Relaxed structures from a DFT study of these cases:
- an O vacancy with added 2 H near the interface of SiO2 on the polar faces of 4H-SiC
- an O vacancy near the interface of SiO2 on the polar faces of 4H-SiC

They can include metastable forms and reference structures, such as a clean host or a free molecule. Learned potentials proposed many of the starting structures, and made any amorphous part.

A periodic cell (C91H10O62Si120, charge +2), relaxed in r2SCAN:
283
Lattice="11.0972 0 0 -0.4268 11.089 0 -0.8096 0.6209 25.9901" pbc="T T T"
C 4.064 4.64 0.492
C 4.934 1.641 0.624
C 3.173 7.631 0.609
C 10.853 0.117 0.74
C 7.964 1.045 0.714
C 1.889 2.387 0.742
C 0.973 5.309 0.71
C 6.16 6.867 0.681
C 8.276 9.034 0.674
C 2.32 10.564 0.739
C 10.016 3.057 0.764
C 7.036 3.894 0.76
C 9.182 6.071 0.808
C 0.185 8.293 0.786
C 5.309 9.82 0.763
Si 2.756 5.859 1.149
Si 3.629 2.903 1.212
Si 7.037 10.325 1.247
Si 6.599 2.178 1.322
Si 5.742 5.134 1.273
Si 7.854 7.328 1.331
Si 4.881 8.089 1.311
Si 1.898 8.822 1.322
Si 4.037 11.047 1.336
Si 1.462 0.665 1.356
Si 0.609 3.584 1.359
Si 8.74 4.32 1.373
Si -0.223 6.59 1.419
Si 9.985 9.504 1.35
Si 9.637 1.369 1.47
C 3.627 2.899 3.147
C 2.757 5.845 3.111
C 1.475 0.669 3.243
C 6.601 2.151 3.217
C 0.625 3.611 3.245
C 5.736 5.113 3.18
C 7.881 7.322 3.22
C 4.884 8.073 3.201
C 1.911 8.806 3.217
C 10.006 9.522 3.24
C 7.041 10.312 3.175
C 4.041 11.037 3.223
C 9.609 1.389 3.312
C 8.742 4.356 3.25
C -0.215 6.573 3.276
Si 6.178 0.429 3.836
Si 3.192 1.179 3.832
Si 5.317 3.387 3.818
Si 2.348 4.127 3.798
Si 7.445 5.595 3.833
Si 4.455 6.341 3.801
Si 1.504 7.073 3.83
Si 6.598 8.572 3.815
Si 3.614 9.307 3.841
Si 0.218 1.896 3.896
Si 8.305 2.632 3.867
Si 10.452 4.844 3.871
Si 9.588 7.806 3.867
Si 0.625 10.026 3.856
Si 8.734 10.751 3.874
C 6.181 0.415 5.74
C 3.195 1.17 5.746
C 5.324 3.379 5.731
C 2.354 4.123 5.721
C 7.453 5.594 5.735
C 4.465 6.341 5.717
C 1.504 7.071 5.737
C 6.6 8.563 5.725
C 3.618 9.301 5.747
C 0.212 1.895 5.781
C 8.308 2.629 5.757
C 10.454 4.847 5.759
C 9.594 7.805 5.759
C 0.632 10.027 5.762
C 8.735 10.752 5.765
Si 5.741 5.109 6.339
Si 7.875 7.325 6.343
Si 4.896 8.063 6.35
Si 1.493 0.665 6.38
Si 9.591 1.393 6.362
Si 6.597 2.136 6.352
Si 3.624 2.891 6.362
Si 0.652 3.626 6.359
Si 8.739 4.359 6.351
Si 2.774 5.841 6.361
Si -0.205 6.576 6.352
Si 1.919 8.795 6.368
Si 10.022 9.529 6.377
Si 7.027 10.274 6.371
Si 4.048 11.023 6.364
C 9.594 1.388 8.247
C 8.746 4.355 8.243
C 5.741 5.107 8.239
C -0.198 6.579 8.241
C 7.875 7.328 8.235
C 1.495 0.665 8.286
C 6.597 2.124 8.252
C 3.628 2.882 8.278
C 0.659 3.624 8.251
C 2.774 5.837 8.274
C 4.901 8.057 8.262
C 1.923 8.793 8.275
C 10.026 9.531 8.276
C 7.029 10.274 8.28
C 4.05 11.015 8.28
Si 10.055 3.104 8.831
Si 7.01 3.858 8.815
Si 9.178 6.111 8.813
Si 7.893 0.914 8.884
Si 4.897 1.647 8.909
Si 1.924 2.397 8.904
Si 4.048 4.605 8.9
Si 1.068 5.343 8.894
Si 6.179 6.824 8.876
Si 3.202 7.56 8.902
Si 0.214 8.297 8.888
Si 8.314 9.04 8.883
Si 5.323 9.775 8.897
Si 2.347 10.517 8.897
Si -0.647 11.261 8.89
C 10.068 3.091 10.704
C 7.005 3.849 10.684
C 9.179 6.116 10.674
C 7.9 0.915 10.817
C 1.925 2.402 10.828
C 4.056 4.601 10.829
C 1.069 5.338 10.818
C 6.182 6.817 10.797
C 3.209 7.558 10.826
C 0.214 8.291 10.792
C 8.318 9.034 10.801
C 5.328 9.77 10.828
C 2.345 10.515 10.809
C -0.648 11.267 10.796
C 4.899 1.641 10.868
Si 8.757 4.353 11.093
Si 1.489 0.67 11.402
Si 9.615 1.422 11.432
Si 6.631 2.164 11.389
Si 0.621 3.618 11.44
Si 5.786 5.08 11.385
Si -0.24 6.558 11.388
Si 7.901 7.287 11.386
Si 1.916 8.788 11.42
Si 10.039 9.537 11.392
Si 7.045 10.268 11.392
Si 4.037 10.984 11.442
Si 3.613 2.894 11.478
Si 2.777 5.835 11.451
Si 4.914 8.042 11.459
C 8.758 4.337 12.824
C 1.5 0.667 13.267
C 5.839 5.054 13.308
C -0.271 6.53 13.3
C 7.918 7.262 13.3
C 1.901 8.788 13.306
C 10.038 9.552 13.272
C 7.052 10.264 13.337
C 9.61 1.446 13.425
C 6.652 2.176 13.393
C 0.581 3.617 13.4
C 2.798 5.845 13.377
C 4.937 8.029 13.428
C 3.598 2.907 13.481
C 4.041 10.959 13.457
Si 6.199 0.418 13.706
Si 10.224 4.792 13.846
Si 7.67 5.43 13.816
Si 8.418 2.879 13.878
Si 5.346 3.391 13.907
Si 4.561 6.271 13.932
Si 1.429 7.065 13.903
Si 9.617 7.811 13.861
Si 0.64 10.037 13.897
Si 8.776 10.78 13.932
Si 3.162 1.138 13.975
Si 0.253 1.869 13.992
Si 2.244 4.186 14.05
Si 6.676 8.498 13.962
Si 3.566 9.161 14.076
C 8.751 4.4 15.158
H 1.248 7.145 15.343
O 9.544 7.949 15.496
O 0.696 10.211 15.543
O 2.989 1.016 15.611
O 4.834 6.069 15.567
O 6.991 8.606 15.604
O 8.742 10.533 15.562
H 5.849 0.933 15.675
O 0.46 1.661 15.651
O 5.545 3.477 15.731
O 1.983 4.42 15.669
O 3.367 8.862 15.696
Si 8.52 9.025 16.149
Si 1.545 0.543 16.243
H 8.75 4.44 16.244
Si 5.138 4.935 16.65
Si 5.929 2.035 16.683
H 6.066 9.779 16.726
H 10.343 1.789 17.006
Si 2.301 5.083 17.121
O 2.305 6.694 17.076
O 7.403 2.186 17.213
Si 3 8.162 17.15
O 3.811 4.576 17.455
O 5.841 10.129 17.601
O 4.753 1.975 17.722
O 8.713 9 17.718
O 9.888 1.519 17.815
O 6.246 5.168 17.769
O 1.232 11.508 17.838
O 4.413 7.914 17.895
O 2.033 9.083 18.049
O 1.416 4.505 18.333
Si 8.596 2.281 18.356
O 8.84 3.872 18.552
Si 5.488 8.891 18.611
O 8.991 6.547 18.727
Si 1.449 10.308 18.948
O 6.745 7.951 19.002
Si 8.363 8.023 18.962
Si 4.47 2.351 19.292
Si 5.883 5.105 19.42
O 2.897 2.6 19.45
Si 8.761 5.159 19.538
O 0.025 10.022 19.635
O 8.099 1.541 19.697
O 5.355 3.611 19.717
Si 1.775 3.719 19.728
H 4.887 6.09 19.811
O 4.879 9.531 19.935
O 4.992 1.1 20.119
O 2.505 10.626 20.147
O 7.282 5.262 20.192
O 0.426 3.01 20.259
O 8.945 8.688 20.292
Si 4.065 10.739 20.613
O 9.835 4.979 20.712
Si 10.039 9.761 20.817
O 2.338 4.723 20.884
Si 8.601 1.242 21.221
O 9.235 11.101 21.239
Si -0.578 3.662 21.372
O 9.387 2.577 21.715
O 1.003 6.757 21.772
O 7.288 0.96 22.132
O -0.297 9.086 22.073
Si 1.597 5.312 22.214
O 4.502 10.699 22.163
O 0.377 4.255 22.558
Si 0.146 7.704 22.77
Si 5.598 11.538 23.036
O 9.927 6.848 23.209
O 2.517 5.566 23.516
O 5.198 1.582 23.801
O 1.109 7.983 24.046
O 8.836 4.473 24.08
O 4.076 3.715 24.19
O 3.929 8.181 24.248
O 9.773 2.043 24.29
O 5.081 5.993 24.296
O 6.671 8.257 24.255
O 2.414 10.139 24.322
O 8.702 10.391 24.303
O 6.158 10.662 24.254
O 0 11.232 24.313
O 2.604 1.601 24.35
Si 9.577 5.898 24.464
Si 3.673 5.193 24.597
Si 4.059 2.221 24.728
Si 5.319 7.519 24.801
Si 2.441 8.581 24.75
Si 7.311 9.682 24.806
Si 1.499 11.327 24.885
Si 9.634 11.634 24.862
Si 8.803 3.131 25.023
O 7.452 2.143 25.304
O -0.099 5.69 25.268
O 8.526 6.766 25.35
H 0.999 3.018 25.636
H 6.262 4.506 25.655
H -0.641 8.864 25.681
H 4.467 10.451 25.66

A periodic cell (C91H10O62Si120, charge +1, net moment 1 μB), relaxed in r2SCAN:
283
Lattice="11.0972 0 0 -0.4268 11.089 0 -0.8096 0.6209 25.9901" pbc="T T T"
C 4.066 4.624 0.486
C 4.935 1.628 0.631
C 3.18 7.617 0.613
C 10.858 0.1 0.743
C 7.97 1.03 0.714
C 1.894 2.373 0.744
C 0.979 5.294 0.71
C 6.166 6.85 0.678
C 8.288 9.009 0.687
C 2.325 10.55 0.744
C 10.023 3.04 0.765
C 7.043 3.878 0.756
C 9.189 6.053 0.812
C 0.193 8.277 0.789
C 5.313 9.805 0.769
Si 2.763 5.844 1.149
Si 3.633 2.89 1.217
Si 7.045 10.308 1.246
Si 6.604 2.163 1.322
Si 5.747 5.117 1.268
Si 7.861 7.307 1.337
Si 4.889 8.073 1.313
Si 1.906 8.807 1.325
Si 4.043 11.033 1.34
Si 1.467 0.651 1.358
Si 0.615 3.569 1.361
Si 8.747 4.303 1.374
Si -0.216 6.574 1.42
Si 9.993 9.487 1.356
Si 9.643 1.353 1.471
C 3.635 2.887 3.148
C 2.767 5.83 3.111
C 1.484 0.656 3.242
C 6.611 2.138 3.215
C 0.635 3.597 3.245
C 8.752 4.34 3.25
C 5.745 5.097 3.175
C 7.891 7.304 3.221
C 4.896 8.058 3.201
C 1.923 8.792 3.216
C 10.017 9.508 3.242
C 7.052 10.299 3.174
C 4.052 11.024 3.223
C 9.619 1.376 3.311
C -0.204 6.558 3.276
Si 6.19 0.417 3.837
Si 3.202 1.166 3.832
Si 5.328 3.373 3.819
Si 2.357 4.112 3.802
Si 7.455 5.578 3.834
Si 4.468 6.326 3.801
Si 1.515 7.059 3.832
Si 6.611 8.558 3.815
Si 3.626 9.294 3.841
Si 0.228 1.883 3.899
Si 8.316 2.618 3.87
Si 10.462 4.829 3.874
Si 9.6 7.79 3.866
Si 0.638 10.013 3.856
Si 8.746 10.739 3.876
C 6.196 0.406 5.737
C 3.21 1.158 5.74
C 5.338 3.366 5.727
C 2.365 4.109 5.723
C 7.467 5.577 5.732
C 4.481 6.325 5.714
C 1.517 7.058 5.734
C 6.618 8.549 5.721
C 3.634 9.29 5.741
C 0.227 1.882 5.78
C 8.322 2.616 5.759
C 10.467 4.833 5.76
C 9.611 7.792 5.753
C 0.651 10.015 5.753
C 8.752 10.743 5.764
Si 5.757 5.092 6.343
Si 7.894 7.308 6.339
Si 4.911 8.052 6.343
Si 1.511 0.652 6.379
Si 9.608 1.384 6.371
Si 6.611 2.126 6.36
Si 3.639 2.875 6.363
Si 0.662 3.611 6.369
Si 8.753 4.344 6.357
Si 2.788 5.828 6.359
Si -0.192 6.562 6.353
Si 1.935 8.784 6.366
Si 10.043 9.517 6.369
Si 7.042 10.265 6.368
Si 4.064 11.014 6.366
C 8.761 4.342 8.246
C 5.762 5.09 8.242
C -0.184 6.563 8.24
C 7.901 7.309 8.225
C 4.917 8.05 8.243
C 1.519 0.652 8.273
C 9.615 1.385 8.256
C 6.615 2.119 8.255
C 3.648 2.866 8.27
C 0.67 3.609 8.262
C 2.79 5.826 8.262
C 1.942 8.782 8.264
C 10.055 9.52 8.255
C 7.049 10.266 8.263
C 4.07 11.01 8.271
Si 7.039 3.843 8.842
Si 9.198 6.084 8.825
Si 8.342 9.032 8.849
Si 7.909 0.906 8.889
Si 4.921 1.637 8.928
Si 1.948 2.38 8.903
Si 10.06 3.104 8.861
Si 4.059 4.589 8.888
Si 1.087 5.332 8.893
Si 6.193 6.821 8.853
Si 3.222 7.551 8.893
Si 0.237 8.281 8.881
Si 5.34 9.77 8.892
Si 2.373 10.507 8.9
Si -0.621 11.249 8.881
C 7.037 3.839 10.725
C 9.199 6.086 10.702
C 8.359 9.034 10.734
C 7.922 0.909 10.796
C 1.957 2.383 10.81
C 10.068 3.1 10.758
C 4.055 4.587 10.803
C 1.091 5.324 10.806
C 6.198 6.821 10.757
C 3.232 7.55 10.804
C 0.242 8.266 10.781
C 5.35 9.769 10.8
C 2.382 10.506 10.799
C -0.612 11.252 10.772
C 4.931 1.637 10.88
Si 8.762 4.348 11.212
Si 5.77 5.082 11.32
Si 7.922 7.318 11.3
Si 1.526 0.652 11.397
Si 9.636 1.387 11.419
Si 0.667 3.597 11.429
Si 2.795 5.834 11.439
Si -0.206 6.536 11.403
Si 4.93 8.054 11.441
Si 1.944 8.783 11.411
Si 10.072 9.519 11.365
Si 7.077 10.253 11.362
Si 6.66 2.137 11.464
Si 3.643 2.879 11.5
Si 4.075 10.982 11.489
C 8.736 4.368 13.041
C 5.782 5.083 13.227
C 7.929 7.314 13.225
C 10.081 9.512 13.235
C 7.114 10.229 13.203
C 1.543 0.65 13.254
C 0.651 3.579 13.339
C 2.811 5.85 13.348
C -0.234 6.489 13.328
C 1.929 8.782 13.289
C 9.658 1.391 13.351
C 6.704 2.152 13.432
C 4.949 8.051 13.39
C 4.093 10.967 13.447
C 3.646 2.908 13.485
Si 7.499 5.585 13.457
Si 9.652 7.788 13.84
Si 6.309 0.351 13.92
Si 10.356 4.715 13.91
Si 4.546 6.316 13.925
Si 1.468 7.069 13.904
Si 6.684 8.552 13.916
Si 0.67 10.025 13.879
Si 8.796 10.729 13.861
Si 3.216 1.129 13.989
Si 0.281 1.839 13.961
Si 8.479 2.748 13.951
Si 5.414 3.391 13.985
Si 2.289 4.181 14.029
Si 3.595 9.209 14.05
C 9.407 3.79 15.299
H 1.309 7.163 15.348
H 6.227 11.182 15.308
O 4.796 6.17 15.549
O 9.53 7.919 15.463
O 7.013 8.578 15.541
O 0.686 10.2 15.524
O 8.779 10.514 15.494
O 2.95 1.022 15.613
O 0.427 1.643 15.623
O 5.631 3.708 15.591
O 1.92 4.518 15.617
O 3.357 8.941 15.665
H 5.256 1.227 16.007
Si 8.506 9.025 16.101
Si 1.514 0.539 16.229
H 9.329 3.927 16.372
Si 5.148 4.927 16.549
H 10.226 1.828 17.051
Si 2.349 5.142 17.069
O 2.487 6.753 17.088
Si 3.033 8.283 17.138
Si 5.925 1.008 17.265
O 3.805 4.486 17.328
O 7.237 1.958 17.355
O 5.909 10.529 17.526
O 6.144 5.307 17.75
O 8.779 9.018 17.663
O 1.609 0.434 17.829
O 9.827 1.618 17.904
O 4.434 8.319 17.922
O 1.951 9.103 18.019
O 4.775 1.476 18.285
O 1.402 4.659 18.281
Si 8.442 2.252 18.407
Si 5.534 9.313 18.548
O 8.576 3.868 18.613
O 8.803 6.575 18.72
Si 8.329 8.115 18.928
Si 1.436 10.337 18.943
O 6.728 8.309 18.965
O 2.752 2.67 19.367
Si 5.702 5.198 19.353
Si 4.324 2.381 19.53
Si 8.535 5.199 19.55
O 5.197 3.705 19.691
Si 1.681 3.821 19.658
H 4.69 6.189 19.703
O 0.027 10.08 19.674
O 8.036 1.489 19.778
O 5.012 10.048 19.868
O 2.505 10.619 20.148
O 0.29 3.176 20.16
O 7.064 5.39 20.2
O 8.981 8.702 20.268
O 9.609 5.023 20.737
O 4.584 1.429 20.804
Si 10.04 9.781 20.835
Si 3.995 10.901 20.766
O 2.288 4.75 20.861
Si 8.581 1.228 21.28
Si -0.694 3.739 21.331
O 9.23 11.101 21.304
O 9.358 2.584 21.732
O 0.998 6.785 21.776
O -0.306 9.1 22.098
O 7.282 0.92 22.209
Si 1.558 5.32 22.195
O 4.516 10.554 22.266
O 0.293 4.311 22.509
Si 0.138 7.717 22.781
Si 5.586 11.479 23.089
O 9.924 6.854 23.223
O 2.487 5.521 23.507
O 5.183 1.525 23.849
O 8.838 4.462 24.085
O 1.106 7.977 24.06
O 4.088 3.695 24.191
O 9.775 2.023 24.294
O 5.065 5.981 24.285
O 3.928 8.169 24.252
O 6.676 8.235 24.255
O 2.416 10.132 24.329
O 8.712 10.362 24.314
O 6.167 10.645 24.33
O 0.002 11.212 24.32
O 2.588 1.599 24.364
Si 9.582 5.886 24.464
Si 3.661 5.172 24.581
Si 4.05 2.205 24.738
Si 5.318 7.502 24.796
Si 2.443 8.572 24.755
Si 7.325 9.65 24.824
Si 1.499 11.316 24.892
Si 9.636 11.614 24.865
Si 8.808 3.116 25.023
O 7.455 2.133 25.306
O -0.095 5.672 25.268
O 8.533 6.753 25.355
H 1.005 3.005 25.638
H 6.268 4.489 25.651
H -0.634 8.85 25.684
H 4.47 10.436 25.667

A periodic cell (C91H10O62Si120, charge +4), relaxed in r2SCAN:
283
Lattice="11.0972 0 0 -0.4268 11.089 0 -0.8096 0.6209 25.9901" pbc="T T T"
C 4.069 4.628 0.501
C 4.935 1.63 0.647
C 3.187 7.616 0.631
C 7.971 1.025 0.727
C 0.983 5.292 0.725
C 6.169 6.851 0.695
C 8.283 9.017 0.687
C 2.328 10.546 0.747
C 10.859 0.101 0.754
C 1.895 2.371 0.752
C 10.023 3.043 0.776
C 7.043 3.878 0.769
C 9.188 6.054 0.822
C 0.192 8.276 0.796
C 5.315 9.806 0.776
Si 3.63 2.891 1.232
Si 2.763 5.845 1.168
Si 6.606 2.164 1.337
Si 5.75 5.118 1.289
Si 7.862 7.31 1.348
Si 4.892 8.075 1.331
Si 1.904 8.806 1.336
Si 7.043 10.309 1.266
Si 1.47 0.649 1.368
Si 0.616 3.568 1.376
Si 8.744 4.305 1.39
Si -0.216 6.574 1.432
Si 9.992 9.487 1.367
Si 4.042 11.03 1.353
Si 9.641 1.353 1.487
C 2.759 5.831 3.124
C 6.604 2.137 3.229
C 3.627 2.887 3.16
C 5.738 5.099 3.191
C 7.884 7.308 3.233
C 4.889 8.059 3.216
C 1.914 8.792 3.228
C 7.043 10.297 3.188
C 4.043 11.023 3.236
C 1.478 0.655 3.253
C 9.611 1.376 3.325
C 0.627 3.597 3.258
C 8.744 4.341 3.263
C -0.214 6.559 3.287
C 10.008 9.508 3.252
Si 6.18 0.416 3.847
Si 3.193 1.166 3.843
Si 5.319 3.374 3.829
Si 2.348 4.114 3.811
Si 7.447 5.581 3.845
Si 4.457 6.328 3.813
Si 1.505 7.059 3.842
Si 6.601 8.558 3.828
Si 0.22 1.882 3.907
Si 8.307 2.619 3.88
Si 10.453 4.831 3.883
Si 9.59 7.792 3.878
Si 3.615 9.293 3.853
Si 0.627 10.013 3.867
Si 8.736 10.738 3.886
C 5.322 3.368 5.741
C 2.351 4.112 5.733
C 7.45 5.582 5.747
C 4.462 6.328 5.728
C 1.501 7.06 5.748
C 6.598 8.551 5.737
C 6.179 0.404 5.752
C 3.192 1.159 5.757
C 0.21 1.883 5.792
C 8.306 2.618 5.771
C 10.451 4.836 5.772
C 9.592 7.794 5.771
C 3.616 9.289 5.759
C 0.63 10.016 5.772
C 8.733 10.741 5.777
Si 5.738 5.098 6.347
Si 1.49 0.654 6.386
Si 9.589 1.382 6.369
Si 6.594 2.126 6.358
Si 3.62 2.88 6.367
Si 0.648 3.615 6.367
Si 8.735 4.349 6.36
Si 2.77 5.83 6.368
Si -0.21 6.565 6.36
Si 7.873 7.313 6.351
Si 4.893 8.051 6.355
Si 1.915 8.784 6.374
Si 10.019 9.517 6.383
Si 7.024 10.263 6.376
Si 4.045 11.012 6.369
C 7.869 7.317 8.246
C 1.488 0.657 8.296
C 9.588 1.379 8.258
C 6.59 2.117 8.263
C 3.621 2.874 8.287
C 0.652 3.615 8.262
C 8.737 4.347 8.259
C 5.734 5.098 8.252
C 2.766 5.828 8.285
C -0.208 6.57 8.254
C 4.894 8.047 8.271
C 1.915 8.784 8.285
C 10.02 9.522 8.287
C 7.023 10.264 8.29
C 4.042 11.006 8.289
Si 10.046 3.097 8.835
Si 7.001 3.849 8.824
Si 9.169 6.104 8.825
Si 7.886 0.905 8.883
Si 4.889 1.64 8.906
Si 1.917 2.388 8.907
Si 4.041 4.597 8.903
Si 1.057 5.335 8.895
Si 6.172 6.816 8.88
Si 3.195 7.552 8.902
Si 0.206 8.287 8.892
Si 8.308 9.028 8.883
Si 5.315 9.765 8.894
Si 2.338 10.508 8.897
Si -0.655 11.252 8.893
C 10.053 3.086 10.714
C 6.992 3.844 10.705
C 9.164 6.111 10.695
C 7.888 0.907 10.823
C 1.916 2.396 10.838
C 4.044 4.596 10.837
C 1.051 5.332 10.824
C 6.171 6.812 10.808
C 3.198 7.553 10.831
C 0.202 8.283 10.805
C 8.31 9.023 10.807
C 5.317 9.764 10.834
C 2.332 10.508 10.819
C -0.658 11.259 10.806
C 4.888 1.637 10.877
Si 8.744 4.347 11.104
Si 1.477 0.665 11.402
Si 9.603 1.415 11.424
Si 6.617 2.154 11.379
Si 0.608 3.611 11.431
Si 5.77 5.079 11.395
Si 2.76 5.83 11.434
Si -0.253 6.552 11.395
Si 7.883 7.284 11.397
Si 1.903 8.779 11.417
Si 10.026 9.528 11.392
Si 7.039 10.255 11.374
Si 4.026 10.981 11.42
Si 3.605 2.892 11.481
Si 4.901 8.035 11.453
C 8.738 4.334 12.841
C 1.487 0.661 13.278
C 5.815 5.059 13.321
C -0.288 6.526 13.328
C 7.891 7.265 13.337
C 1.886 8.781 13.315
C 10.02 9.543 13.284
C 7.046 10.25 13.329
C 9.595 1.442 13.423
C 6.639 2.16 13.444
C 0.564 3.612 13.402
C 2.77 5.841 13.36
C 4.914 8.027 13.443
C 3.594 2.907 13.495
C 4.031 10.962 13.477
Si 6.195 0.403 13.639
Si 7.643 5.426 13.824
Si 8.399 2.865 13.88
Si 10.208 4.784 13.854
Si 4.519 6.265 13.912
Si 1.418 7.058 13.903
Si 9.594 7.806 13.87
Si 0.622 10.027 13.887
Si 8.762 10.781 13.919
Si 3.153 1.147 13.976
Si 0.232 1.867 13.97
Si 5.348 3.391 13.973
Si 2.236 4.176 14.002
Si 6.643 8.51 13.98
Si 3.553 9.174 14.046
C 8.734 4.378 15.175
H 1.285 7.133 15.361
O 9.496 7.947 15.519
O 0.664 10.185 15.546
O 2.951 1.016 15.616
O 1.965 4.446 15.649
O 4.638 6.065 15.593
O 8.72 10.556 15.568
O 0.419 1.661 15.654
O 5.601 3.563 15.676
O 6.919 8.701 15.664
O 3.364 8.924 15.697
Si 8.493 9.047 16.136
Si 1.506 0.527 16.204
H 8.743 4.431 16.264
Si 5.173 4.881 16.507
H 10.358 1.814 16.841
H 6.859 2.416 16.908
H 6.045 10.049 16.873
Si 2.24 5.107 17.068
Si 3.058 8.205 17.117
O 2.474 6.682 17.16
O 3.782 4.291 17.401
O 9.834 1.548 17.627
O 7.164 1.82 17.635
O 4.644 1.676 17.652
O 6.122 5.292 17.729
O 8.679 9.034 17.722
O 4.55 7.996 17.77
O 5.757 10.343 17.779
O 1.188 11.504 17.807
O 2.175 9.116 18.116
Si 5.895 0.876 18.271
O 1.332 4.627 18.293
Si 8.735 2.234 18.496
Si 4.058 2.957 18.477
O 8.728 3.829 18.594
O 8.913 6.525 18.764
Si 5.453 8.774 18.795
Si 1.548 10.387 18.939
Si 8.447 8.061 18.985
O 6.812 8.057 19.12
O 2.694 2.664 19.203
O 5.225 3.549 19.406
Si 5.792 5.095 19.353
Si 8.665 5.149 19.586
Si 1.612 3.793 19.682
O 5.639 0.69 19.807
O 8.314 1.387 19.771
H 4.77 6.029 19.816
O 0.21 10.073 19.764
O 2.701 10.918 19.985
O 4.713 9.281 20.086
O 0.269 3.086 20.19
O 7.155 5.19 20.174
O 9.106 8.719 20.268
Si 4.184 10.733 20.598
O 2.303 4.684 20.838
O 9.706 4.984 20.777
Si -0.911 9.757 20.903
Si 8.714 1.178 21.37
Si -0.633 3.701 21.434
O 9.37 11.075 21.372
O 9.388 2.579 21.781
O 1.011 6.722 21.76
O -0.208 9.046 22.145
O 4.513 10.913 22.123
O 7.349 0.942 22.178
Si 1.626 5.296 22.218
O 0.398 4.242 22.549
Si 0.189 7.641 22.826
Si 5.647 11.593 23.113
O 9.95 6.804 23.219
O 2.567 5.547 23.48
O 5.264 1.627 23.875
O 8.867 4.439 24.072
O 1.162 7.886 24.081
O 4.048 3.695 24.194
O 6.144 10.602 24.243
O 2.644 1.548 24.342
O 9.791 2.021 24.295
O 5.096 5.971 24.303
O 3.956 8.167 24.256
O 6.693 8.228 24.263
O 2.396 10.093 24.309
O 8.695 10.39 24.305
O 0.008 11.214 24.32
Si 9.585 5.867 24.492
Si 3.689 5.178 24.618
Si 4.061 2.215 24.771
Si 5.34 7.495 24.822
Si 2.469 8.549 24.783
Si 7.323 9.653 24.827
Si 1.51 11.294 24.897
Si 9.646 11.615 24.888
Si 8.823 3.108 25.044
O 7.484 2.103 25.312
O -0.087 5.666 25.281
O 8.525 6.73 25.36
H 1.005 3.004 25.646
H 6.272 4.491 25.664
H -0.637 8.85 25.69
H 4.469 10.433 25.673
